Relaxed crystal structures

Sr2Mn9Sn8 (Cm), relaxed in r2SCAN:
{"group": "Cm", "cell": {"a": 10.761, "b": 10.148, "c": 7.407, "beta": 94.85}, "sites": [["Sr", "2a", 0, 0, 0], ["Sr", "2a", 0.3008, 0, 0.6996], ["Mn", "2a", 0.3213, 0, 0.1896], ["Mn", "2a", 0.662, 0, 0.8595], ["Mn", "2a", 0.9707, 0, 0.5136], ["Mn", "4b", 0.0724, 0.2615, 0.6789], ["Mn", "4b", 0.2362, 0.2532, 0.0282], ["Mn", "4b", 0.3987, 0.2435, 0.3611], ["Sn", "2a", 0.5414, 0, 0.4571], ["Sn", "2a", 0.7572, 0, 0.2432], ["Sn", "4b", 0.1458, 0.1607, 0.3492], ["Sn", "4b", 0.3262, 0.3253, 0.6985], ["Sn", "4b", 0.4856, 0.1657, 0.02]]}

SrMn4Bi5 (P-6m2), relaxed in r2SCAN:
{"group": "P-6m2", "cell": {"a": 4.382, "c": 16.177}, "sites": [["Sr", "1f", "2/3", "1/3", 0.5], ["Mn", "2g", 0, 0, 0.0922], ["Mn", "2g", 0, 0, 0.2812], ["Bi", "1c", "1/3", "2/3", 0], ["Bi", "2i", "2/3", "1/3", 0.1831], ["Bi", "2h", "1/3", "2/3", 0.3595]]}

SrMn4Bi5 (P63/mmc), relaxed in r2SCAN:
{"group": "P6_3/mmc", "cell": {"a": 4.382, "c": 32.333}, "sites": [["Sr", "2a", 0, 0, 0], ["Bi", "4f", "1/3", "2/3", 0.0698], ["Mn", "4f", "2/3", "1/3", 0.1091], ["Bi", "4e", 0, 0, 0.1583], ["Mn", "4f", "2/3", "1/3", 0.2038], ["Bi", "2c", "1/3", "2/3", 0.25]]}

SrMn3Cu2Bi4 (P-3m1), relaxed in r2SCAN:
{"group": "P-3m1", "cell": {"a": 4.417, "c": 14.358}, "sites": [["Sr", "1b", 0, 0, 0.5], ["Mn", "1a", 0, 0, 0], ["Mn", "2c", 0, 0, 0.218], ["Bi", "2d", "1/3", "2/3", 0.0995], ["Bi", "2d", "2/3", "1/3", 0.3451], ["Cu", "2d", "1/3", "2/3", 0.2877]]}

SrMn4Bi3Te2 (P-6m2), relaxed in r2SCAN:
{"group": "P-6m2", "cell": {"a": 4.342, "c": 16.544}, "sites": [["Sr", "1f", "2/3", "1/3", 0.5], ["Mn", "2g", 0, 0, 0.092], ["Mn", "2g", 0, 0, 0.2787], ["Bi", "1c", "1/3", "2/3", 0], ["Bi", "2i", "2/3", "1/3", 0.1771], ["Te", "2h", "1/3", "2/3", 0.3688]]}

SrMn4Sb5 (P-6m2), relaxed in r2SCAN:
{"group": "P-6m2", "cell": {"a": 4.224, "c": 15.827}, "sites": [["Sr", "1f", "2/3", "1/3", 0.5], ["Mn", "2g", 0, 0, 0.0917], ["Mn", "2g", 0, 0, 0.279], ["Sb", "1c", "1/3", "2/3", 0], ["Sb", "2i", "2/3", "1/3", 0.1823], ["Sb", "2h", "1/3", "2/3", 0.357]]}
